Relaxed structures: Fm-3m YB12(100) on P21/m Ir4Si5(001)

3 cells of YB12(100) on 4 of Ir4Si5(001), with [001] along [010]; the film is strained by +4.9% and −3.5% in the plane and −0.4% along its normal. The learned potential PET-MAD placed the film on the substrate, for up to three pairs of terminations. DFT then relaxed up to 6 Å on each side of the interface, with the rest of the substrate held and the rest of the film rigid, and the same atoms of each slab alone.

The interface (108 B, 32 Ir, 40 Si and 9 Y atoms), relaxed in r2SCAN+rVV10:
189
Lattice="-7.2229 0 0 -3.6115 -11.7864 0 0 0 35.84" pbc="T T F"
Si -8.126 -11.288 6.909
Si -4.514 -11.288 6.909
Si -8.126 -5.395 6.909
Si -4.514 -5.395 6.909
Ir -6.321 -6.827 7.264
Ir -2.71 -6.827 7.264
Ir -6.321 -0.933 7.264
Ir -2.71 -0.933 7.264
Ir -8.128 -9.333 8.33
Ir -4.516 -9.333 8.33
Ir -8.128 -3.44 8.33
Ir -4.516 -3.44 8.33
Si -9.933 -10.863 8.679
Si -6.322 -10.863 8.679
Si -6.322 -4.97 8.679
Si -2.71 -4.97 8.679
Si -6.319 -7.645 9.429
Si -2.708 -7.645 9.429
Si -6.319 -1.752 9.429
Si -2.708 -1.752 9.429
Si -8.125 -10.344 10.444
Si -4.513 -10.344 10.444
Si -8.125 -4.451 10.444
Si -4.513 -4.451 10.444
Ir -9.932 -11.661 11.014
Ir -6.32 -11.661 11.014
Ir -6.32 -5.768 11.014
Ir -2.709 -5.768 11.014
Ir -8.128 -8.081 11.056
Ir -4.516 -8.081 11.056
Ir -4.516 -2.188 11.056
Ir -0.905 -2.188 11.056
Si -9.931 -9.373 12.126
Si -6.32 -9.373 12.126
Si -6.32 -3.48 12.126
Si -2.709 -3.48 12.126
Si -8.119 -6.492 12.893
Si -4.496 -6.482 12.892
Si -4.509 -0.698 12.902
Si -0.88 -0.551 12.877
Ir -6.383 -11.086 13.757
Ir -8.124 -8.748 13.759
Ir -6.311 -5.208 13.781
Ir -2.702 -5.185 13.832
Ir -0.921 -2.805 13.771
Ir -9.804 -11.111 13.88
Ir -4.544 -2.878 13.938
Ir -4.437 -8.706 13.951
Si -6.314 -7.478 14.655
Si -2.626 -7.422 14.745
Si -2.723 -1.559 14.688
Si -6.363 -1.586 14.775
Si -4.476 -10.658 15.165
Si -4.478 -4.798 15.447
Si -8.141 -4.495 15.377
Si -8.092 -10.478 15.458
Ir -8.067 -8.26 16.449
Ir -6.187 -11.615 16.512
Ir -6.443 -5.802 16.518
Ir -1.113 -2.325 16.539
Ir -2.483 -5.881 16.687
Ir -5.336 -2.886 16.735
Ir -10.173 -11.725 16.863
Ir -4.785 -9.166 17.096
Si -3.098 -3.554 17.249
Si -4.469 -6.901 17.252
Si -4.433 -0.887 17.332
Si -9.796 -9.414 17.387
Si -7.121 -3.887 17.801
Si -7.232 -9.95 17.939
Si -7.756 -6.785 18.203
Si -1.265 -0.723 18.247
B -1.841 -2.798 18.801
B -9.068 -10.706 18.853
B -5.742 -6.508 18.877
B -5.512 -2.038 18.906
B -1.966 -5.806 19.045
B -5.662 -9.61 19.11
B -4.786 -8.077 19.106
B -6.472 -0.404 19.094
B -2.794 -4.29 19.207
B -6.598 -8.132 19.323
B -4.67 -0.467 19.299
B -8.24 -4.311 19.363
B -9.288 -9.24 20.064
B -5.586 -5.266 20.083
B -5.542 -3.251 20.134
B -1.999 -1.478 20.086
B -5.627 -10.857 20.305
B -3.417 -8.145 20.273
B -9.261 -7.058 20.251
B -4.163 -4.281 20.327
B -0.643 -0.333 20.262
B -7.886 -8.191 20.439
B -3.379 -0.391 20.411
B -6.965 -4.259 20.491
B -6.947 -10.825 21.539
B -4.276 -10.844 21.52
B -8.197 -9.614 21.519
B -3.086 -9.587 21.505
B -3.343 -6.928 21.546
B -4.526 -5.658 21.526
B -4.31 -2.985 21.521
B -6.816 -2.894 21.529
B -3.096 -1.756 21.541
B -0.831 -1.674 21.494
Y -5.611 -8.31 21.649
B -7.919 -6.878 21.555
B -6.643 -5.671 21.55
Y -1.986 -4.32 21.663
Y -5.629 -0.369 21.651
B -5.61 -10.75 22.685
B -9.235 -6.818 22.702
B -6.809 -4.256 22.741
B -5.579 -2.893 22.729
B -8.017 -8.202 22.776
B -3.203 -8.212 22.806
B -4.395 -4.281 22.802
B -3.198 -0.35 22.772
B -0.797 -0.334 22.817
B -9.234 -9.509 22.904
B -5.588 -5.576 22.913
B -1.973 -1.666 22.875
B -5.601 -9.511 23.905
B -1.99 -5.582 23.905
B -5.601 -1.653 23.905
B -6.798 -8.2 24.036
B -4.402 -8.202 24.028
B -8.014 -4.273 24.028
B -3.186 -4.271 24.036
B -6.798 -0.342 24.036
B -4.402 -0.344 24.028
B -9.212 -10.752 24.121
B -5.601 -6.823 24.121
B -1.989 -2.894 24.121
B -7.858 -10.854 25.255
B -3.34 -10.85 25.257
B -6.686 -9.585 25.27
B -4.511 -9.579 25.267
Y -9.21 -8.212 25.28
B -6.951 -6.921 25.257
B -4.247 -6.926 25.255
B -8.122 -5.65 25.267
B -3.075 -5.656 25.27
Y -5.599 -4.283 25.28
B -7.858 -2.997 25.255
B -3.34 -2.992 25.257
B -6.686 -1.728 25.27
B -4.511 -1.722 25.267
Y -1.988 -0.354 25.28
B -9.21 -10.714 26.329
B -5.599 -6.786 26.329
B -1.987 -2.857 26.329
B -6.785 -8.17 26.532
B -4.415 -8.169 26.534
B -8.026 -4.24 26.534
B -3.173 -4.241 26.532
B -6.785 -0.312 26.532
B -4.415 -0.311 26.534
B -5.599 -9.491 26.64
B -1.988 -5.562 26.64
B -5.599 -1.634 26.64
B -9.211 -9.487 27.535
B -5.6 -5.558 27.535
B -1.988 -1.629 27.535
B -7.978 -8.203 27.826
B -3.222 -8.204 27.829
B -6.833 -4.275 27.829
B -4.366 -4.274 27.826
B -3.222 -0.346 27.829
B -0.755 -0.346 27.826
B -5.601 -10.657 27.927
B -9.212 -6.728 27.927
B -5.601 -2.799 27.927
B -7.08 -10.68 28.751
B -4.123 -10.682 28.751
B -7.734 -6.754 28.751
B -3.469 -6.751 28.751
B -7.08 -2.822 28.751
B -4.123 -2.825 28.751
Y -5.603 -8.265 28.913
Y -1.991 -4.336 28.913
Y -5.603 -0.407 28.913
B -10.091 -9.62 29.006
B -8.334 -9.621 29.008
B -6.479 -5.692 29.006
B -4.723 -5.692 29.008
B -2.868 -1.763 29.006
B -1.111 -1.763 29.008

The strained slab of Fm-3m YB12(100) alone (108 B and 9 Y atoms), relaxed in r2SCAN+rVV10:
117
Lattice="-7.2229 0 0 -3.6115 -11.7864 0 0 0 23.04" pbc="T T F"
B -9.139 -10.852 6.64
B -6.355 -8.353 6.626
B -4.701 -8.353 6.639
B -5.528 -6.923 6.639
B -8.312 -4.424 6.639
B -2.744 -4.425 6.626
B -1.916 -2.994 6.64
B -6.355 -0.496 6.626
B -4.701 -0.495 6.639
B -5.534 -9.78 6.69
B -1.922 -5.851 6.69
B -5.534 -1.923 6.69
B -9.137 -9.388 7.421
B -5.526 -5.46 7.421
B -1.915 -1.531 7.421
B -5.529 -11.237 7.481
B -9.14 -7.308 7.481
B -5.529 -3.379 7.481
B -7.749 -8.361 7.651
B -3.306 -8.361 7.662
B -6.917 -4.432 7.662
B -4.138 -4.432 7.651
B -3.306 -0.503 7.662
B -0.526 -0.503 7.651
B -6.789 -10.997 8.871
B -4.262 -11.002 8.868
B -8.027 -9.717 8.88
B -3.022 -9.723 8.879
B -7.873 -7.073 8.868
B -3.178 -7.069 8.871
B -6.633 -5.794 8.879
B -4.416 -5.788 8.88
B -6.789 -3.14 8.871
B -4.262 -3.145 8.868
B -3.022 -1.865 8.879
B -0.805 -1.859 8.88
Y -5.529 -8.391 9.113
Y -1.918 -4.462 9.113
Y -5.529 -0.533 9.113
B -5.525 -10.922 10.098
B -9.137 -6.993 10.098
B -5.525 -3.065 10.098
B -7.95 -8.365 10.195
B -3.104 -8.364 10.185
B -6.716 -4.435 10.185
B -4.339 -4.436 10.195
B -3.104 -0.506 10.185
B -0.728 -0.508 10.195
B -9.137 -9.697 10.251
B -5.526 -5.768 10.251
B -1.914 -1.84 10.251
B -5.528 -9.675 11.293
B -1.916 -5.746 11.293
B -5.528 -1.817 11.293
B -6.724 -8.364 11.424
B -4.329 -8.366 11.416
B -7.94 -4.437 11.416
B -3.112 -4.435 11.424
B -6.724 -0.506 11.424
B -4.329 -0.508 11.416
B -9.138 -10.915 11.51
B -5.527 -6.987 11.51
B -1.915 -3.058 11.51
B -10.489 -11.014 12.645
B -7.785 -11.018 12.643
B -6.877 -7.085 12.645
B -4.173 -7.089 12.643
B -7.785 -3.16 12.643
B -3.266 -3.156 12.645
B -6.612 -9.749 12.659
B -4.437 -9.743 12.656
Y -9.137 -8.375 12.668
B -8.048 -5.814 12.656
B -3.001 -5.82 12.659
Y -5.525 -4.447 12.668
B -6.612 -1.891 12.659
B -4.437 -1.885 12.656
Y -1.914 -0.518 12.668
B -9.136 -10.878 13.718
B -5.525 -6.949 13.718
B -1.913 -3.021 13.718
B -6.711 -8.334 13.92
B -4.341 -8.333 13.922
B -7.952 -4.404 13.922
B -3.099 -4.405 13.92
B -6.711 -0.476 13.92
B -4.341 -0.475 13.922
B -5.525 -9.655 14.029
B -1.914 -5.726 14.029
B -5.525 -1.797 14.029
B -9.138 -9.651 14.923
B -5.526 -5.722 14.923
B -1.915 -1.793 14.923
B -7.904 -8.367 15.215
B -3.148 -8.367 15.217
B -6.759 -4.439 15.217
B -4.292 -4.438 15.215
B -3.148 -0.51 15.217
B -0.681 -0.509 15.215
B -5.527 -10.82 15.316
B -9.138 -6.892 15.316
B -5.527 -2.963 15.316
B -7.006 -10.843 16.139
B -4.049 -10.846 16.139
B -7.661 -6.917 16.139
B -3.395 -6.914 16.139
B -7.006 -2.986 16.139
B -4.049 -2.989 16.139
Y -5.529 -8.429 16.301
Y -1.918 -4.5 16.301
Y -5.529 -0.571 16.301
B -10.017 -9.784 16.395
B -8.261 -9.785 16.396
B -6.405 -5.855 16.395
B -4.649 -5.856 16.396
B -2.794 -1.927 16.395
B -1.038 -1.927 16.396

The interface (108 B, 32 Ir, 40 Si and 9 Y atoms), relaxed in r2SCAN+rVV10:
189
Lattice="-7.2229 0 0 -3.6115 -11.7864 0 0 0 35.84" pbc="T T F"
Si -6.322 -7.551 6.756
Si -2.71 -7.551 6.756
Si -6.322 -1.658 6.756
Si -2.71 -1.658 6.756
Si -8.127 -10.389 7.639
Si -4.516 -10.389 7.639
Si -8.127 -4.495 7.639
Si -4.516 -4.495 7.639
Ir -8.126 -8.11 8.225
Ir -4.515 -8.11 8.225
Ir -4.515 -2.217 8.225
Ir -0.903 -2.217 8.225
Ir -9.935 -11.666 8.291
Ir -6.324 -11.666 8.291
Ir -6.323 -5.772 8.291
Ir -2.712 -5.772 8.291
Si -9.931 -9.383 9.312
Si -6.32 -9.383 9.312
Si -6.32 -3.49 9.312
Si -2.708 -3.49 9.312
Si -8.126 -6.48 10.094
Si -4.514 -6.48 10.094
Si -4.514 -0.587 10.094
Si -0.903 -0.587 10.094
Ir -9.934 -11.086 11.03
Ir -6.322 -11.086 11.03
Ir -8.126 -8.734 11.007
Ir -4.515 -8.734 11.007
Ir -6.322 -5.193 11.03
Ir -2.711 -5.193 11.03
Ir -4.515 -2.841 11.007
Ir -0.903 -2.841 11.007
Si -6.32 -7.45 11.915
Si -2.709 -7.45 11.915
Si -6.32 -1.557 11.915
Si -2.709 -1.557 11.915
Si -8.126 -10.467 12.68
Si -4.514 -10.467 12.68
Si -8.126 -4.574 12.68
Si -4.514 -4.574 12.68
Ir -8.146 -8.231 13.743
Ir -6.286 -11.755 13.778
Ir -4.507 -8.221 13.841
Ir -6.217 -5.878 13.847
Ir -2.789 -5.894 13.787
Ir -0.911 -2.368 13.817
Ir -4.491 -2.31 13.828
Ir -6.364 -0.017 13.77
Si -9.925 -9.549 14.35
Si -6.342 -9.495 14.411
Si -2.72 -3.663 14.422
Si -6.294 -3.615 14.442
Si -8.12 -6.338 15.164
Si -4.511 -0.357 15.257
Si -0.944 -0.504 15.352
Si -4.473 -6.384 15.512
Si -4.428 -9.002 16.12
Si -8.218 -8.887 16.154
Si -0.99 -3.059 16.182
Si -4.452 -2.969 16.168
Ir -9.876 -10.634 16.453
Ir -6.361 -10.412 16.625
Ir -2.714 -4.669 16.646
Ir -6.25 -4.358 16.718
Ir -8.184 -6.83 17.407
Ir -4.285 -0.97 17.516
Ir -1.366 -1.061 17.601
Si -6.317 -8.101 17.686
Ir -3.974 -7.209 17.719
Si -6.47 -2.029 17.709
Si -2.776 -2.853 18.208
Si -3.098 -9.345 18.335
B -5.275 -11.109 18.524
B -1.863 -4.715 18.883
B -5.603 -3.841 18.974
B -6.275 -9.806 19.105
B -9.219 -7.689 19.075
B -5.199 -8.407 19.286
B -4.452 -2.408 19.322
B -5.432 -0.887 19.283
B -8.244 -6.177 19.427
B -2.782 -6.15 19.366
B -4.55 -9.965 19.5
B -6.214 -2.338 19.586
B -1.677 -1.48 20.035
B -5.524 -5.178 20.142
B -9.067 -9.101 20.176
B -1.733 -3.382 20.199
B -8.993 -11.241 20.258
B -7.611 -10.072 20.299
B -5.444 -7.144 20.327
B -3.204 -10.152 20.54
B -6.888 -6.192 20.504
B -4.074 -6.114 20.484
B -3.141 -2.368 20.457
B -7.556 -2.407 20.625
B -7.666 -11.396 21.541
B -2.795 -0.876 21.523
B -10.315 -11.473 21.635
B -7.909 -8.776 21.609
B -2.908 -8.731 21.647
B -4.154 -7.471 21.631
B -4.341 -4.804 21.648
B -3.049 -3.63 21.626
B -0.748 -0.891 21.586
B -6.719 -7.505 21.652
B -6.539 -4.86 21.679
B -7.78 -3.701 21.706
Y -5.433 -10.049 21.774
Y -9.069 -6.209 21.789
Y -5.344 -2.229 21.82
B -8.996 -11.531 22.782
B -5.427 -7.584 22.826
B -7.803 -2.288 22.838
B -7.834 -10.152 22.912
B -10.225 -10.14 22.882
B -6.607 -6.213 22.935
B -4.243 -6.201 22.926
B -1.81 -3.67 22.864
B -2.975 -2.279 22.889
B -9.02 -8.814 22.985
B -5.424 -4.877 23.008
B -1.797 -0.961 22.972
B -5.414 -8.831 24.02
B -1.802 -4.903 24.02
B -5.414 -0.974 24.02
B -4.215 -10.141 24.143
B -7.826 -6.212 24.143
B -4.215 -2.283 24.143
B -5.413 -11.52 24.236
B -6.61 -10.143 24.151
B -9.024 -7.591 24.236
B -2.998 -6.214 24.151
B -5.413 -3.662 24.236
B -6.61 -2.285 24.151
B -6.763 -11.421 25.372
B -4.059 -11.417 25.37
Y -9.023 -10.131 25.395
B -6.498 -8.757 25.386
B -4.323 -8.763 25.383
B -7.671 -7.488 25.37
B -3.152 -7.493 25.372
Y -5.411 -6.202 25.395
B -7.934 -4.835 25.383
B -2.887 -4.829 25.386
B -6.763 -3.564 25.372
B -4.059 -3.559 25.37
Y -1.8 -2.273 25.395
B -6.498 -0.9 25.386
B -4.323 -0.906 25.383
B -5.411 -11.557 26.444
B -9.022 -7.628 26.444
B -5.411 -3.699 26.444
B -6.597 -10.172 26.647
B -4.227 -10.174 26.649
B -7.838 -6.245 26.649
B -2.985 -6.244 26.647
B -6.597 -2.315 26.647
B -4.227 -2.316 26.649
B -5.411 -8.851 26.756
B -1.8 -4.923 26.756
B -5.411 -0.994 26.756
B -9.024 -8.855 27.65
B -5.412 -4.927 27.65
B -1.801 -0.998 27.65
B -10.257 -10.139 27.944
B -7.79 -10.139 27.941
B -6.645 -6.21 27.944
B -4.178 -6.21 27.941
B -7.79 -2.282 27.941
B -3.034 -2.281 27.944
B -9.024 -11.614 28.043
B -5.413 -7.686 28.043
B -1.801 -3.757 28.043
B -10.504 -11.592 28.866
B -7.546 -11.589 28.866
B -6.892 -7.663 28.866
B -3.935 -7.66 28.866
B -7.546 -3.731 28.866
B -3.281 -3.734 28.866
Y -5.415 -10.078 29.028
Y -9.026 -6.149 29.028
Y -5.415 -2.22 29.028
B -8.146 -8.722 29.123
B -2.68 -8.722 29.122
B -6.291 -4.793 29.122
B -4.535 -4.793 29.123
B -2.68 -0.865 29.122
B -0.924 -0.864 29.123

The interface (108 B, 32 Ir, 40 Si and 9 Y atoms), relaxed in r2SCAN+rVV10:
189
Lattice="-7.2229 0 0 -3.6115 -11.7864 0 0 0 35.84" pbc="T T F"
Ir -8.124 -9.314 6.934
Ir -4.512 -9.314 6.934
Ir -8.124 -3.421 6.934
Ir -4.512 -3.421 6.934
Si -9.928 -10.866 7.02
Si -6.317 -10.866 7.02
Si -6.317 -4.973 7.02
Si -2.705 -4.973 7.02
Si -6.313 -7.57 7.735
Si -2.701 -7.57 7.735
Si -6.313 -1.677 7.735
Si -2.701 -1.677 7.735
Si -8.121 -10.385 8.896
Si -4.509 -10.385 8.896
Si -8.121 -4.492 8.896
Si -4.509 -4.492 8.896
Ir -9.928 -11.691 9.457
Ir -6.316 -11.691 9.457
Ir -8.124 -8.081 9.501
Ir -4.512 -8.081 9.501
Ir -6.316 -5.798 9.457
Ir -2.705 -5.798 9.457
Ir -4.512 -2.188 9.501
Ir -0.901 -2.188 9.501
Si -9.928 -9.365 10.525
Si -6.316 -9.365 10.525
Si -6.317 -3.471 10.525
Si -2.705 -3.471 10.525
Si -8.125 -6.498 11.316
Si -4.513 -6.498 11.316
Si -4.513 -0.605 11.316
Si -0.902 -0.605 11.316
Ir -9.931 -11.101 12.218
Ir -6.32 -11.101 12.218
Ir -8.126 -8.739 12.236
Ir -4.514 -8.739 12.236
Ir -6.32 -5.208 12.218
Ir -2.709 -5.208 12.218
Ir -4.514 -2.846 12.236
Ir -0.903 -2.846 12.236
Si -6.323 -7.485 13.079
Si -2.696 -7.469 13.142
Si -6.319 -1.566 13.082
Si -2.711 -1.574 13.101
Si -8.154 -4.588 13.842
Si -8.108 -10.49 13.878
Si -4.514 -10.483 13.866
Si -4.489 -4.665 13.852
Ir -6.352 -5.906 14.863
Ir -6.343 -0.002 14.908
Ir -2.68 -0.005 14.921
Ir -2.59 -5.906 15.04
Ir -4.557 -2.282 15.05
Ir -8.085 -8.208 15.053
Ir -4.496 -8.191 15.108
Ir -0.97 -2.306 15.226
Si -6.356 -3.662 15.432
Si -6.299 -9.551 15.604
Si -9.89 -9.528 15.556
Si -2.826 -3.651 15.636
Si -4.514 -6.225 16.428
Si -4.502 -0.395 16.523
Si -0.86 -0.315 16.637
Si -8.14 -6.543 16.829
Si -8.171 -3.432 17.231
Si -4.859 -3.049 17.266
Si -8.067 -9.001 17.385
Si -4.465 -9.014 17.351
Ir -9.823 -10.765 17.548
Ir -6.317 -4.986 17.474
Ir -6.298 -10.861 17.611
Ir -2.994 -4.652 17.804
B -8.069 -7.477 18.794
B -4.382 -11.389 18.87
B -4.338 -0.293 18.858
B -8.039 -4.383 18.991
B -5.163 -1.891 19.028
B -8.957 -5.964 19.108
B -4.05 -3.291 19.122
B -5.309 -9.858 19.22
B -4.399 -8.348 19.175
B -7.134 -5.949 19.152
B -3.448 -1.682 19.242
B -3.484 -9.855 19.257
B -8.019 -8.763 20.043
B -7.977 -2.963 20.036
B -0.733 -0.94 19.958
B -8.006 -10.821 20.065
B -4.329 -4.712 20.073
B -4.401 -7.086 20.24
B -3.04 -5.898 20.239
B -5.743 -5.847 20.228
B -6.553 -1.933 20.183
B -6.628 -9.788 20.308
B -2.137 -1.893 20.304
B -9.389 -9.802 20.372
B -6.709 -11.097 21.445
B -5.542 -4.494 21.443
B -1.993 -3.252 21.441
B -6.724 -3.223 21.415
B -6.836 -0.61 21.43
B -1.847 -0.545 21.449
B -9.242 -11.138 21.463
B -9.023 -8.371 21.489
B -6.968 -8.37 21.474
B -5.724 -7.136 21.473
B -3.043 -7.141 21.489
B -3.192 -4.519 21.461
Y -4.384 -9.661 21.56
Y -7.999 -5.795 21.557
Y -4.386 -1.961 21.577
B -7.973 -11.17 22.646
B -4.378 -7.23 22.624
B -9.205 -9.796 22.693
B -6.768 -9.784 22.706
B -3.173 -5.851 22.742
B -5.577 -5.844 22.724
B -7.969 -3.292 22.653
B -6.79 -1.937 22.737
B -1.945 -1.927 22.714
B -4.372 -4.524 22.784
B -0.737 -0.595 22.785
B -7.986 -8.503 22.872
B -4.366 -8.48 23.834
B -7.978 -4.551 23.834
B -4.366 -0.622 23.834
B -5.562 -9.791 23.965
B -3.167 -9.789 23.957
B -6.779 -5.86 23.957
B -1.951 -5.862 23.965
B -5.562 -1.933 23.965
B -3.167 -1.931 23.957
B -4.366 -11.168 24.051
B -7.977 -7.239 24.051
B -4.366 -3.31 24.051
B -10.235 -11.065 25.184
B -5.716 -11.07 25.186
Y -7.975 -9.779 25.209
B -5.451 -8.406 25.2
B -3.276 -8.412 25.197
B -9.327 -7.141 25.186
B -6.623 -7.136 25.184
Y -4.364 -5.851 25.209
B -6.887 -4.483 25.197
B -1.84 -4.477 25.2
B -5.716 -3.212 25.186
B -3.012 -3.208 25.184
Y -0.752 -1.922 25.209
B -3.276 -0.554 25.197
B -5.451 -0.548 25.2
B -4.364 -11.205 26.259
B -7.975 -7.276 26.259
B -4.364 -3.348 26.259
B -5.55 -9.821 26.461
B -3.18 -9.822 26.463
B -6.791 -5.893 26.463
B -1.938 -5.892 26.461
B -5.55 -1.963 26.461
B -3.18 -1.964 26.463
B -4.364 -8.5 26.57
B -7.976 -4.571 26.57
B -4.364 -0.642 26.57
B -7.976 -8.504 27.464
B -4.365 -4.575 27.464
B -0.753 -0.646 27.464
B -9.209 -9.787 27.758
B -6.742 -9.788 27.756
B -5.598 -5.859 27.758
B -3.131 -5.859 27.756
B -6.742 -1.93 27.756
B -1.986 -1.93 27.758
B -7.977 -11.263 27.857
B -4.366 -7.334 27.857
B -7.977 -3.405 27.857
B -9.456 -11.24 28.68
B -6.499 -11.237 28.68
B -5.845 -7.311 28.68
B -2.888 -7.308 28.68
B -6.499 -3.379 28.68
B -2.233 -3.382 28.68
Y -4.368 -9.726 28.842
Y -7.979 -5.797 28.842
Y -4.368 -1.868 28.842
B -8.855 -8.37 28.936
B -7.099 -8.37 28.937
B -5.244 -4.442 28.936
B -3.488 -4.441 28.937
B -7.099 -0.512 28.937
B -1.633 -0.513 28.936
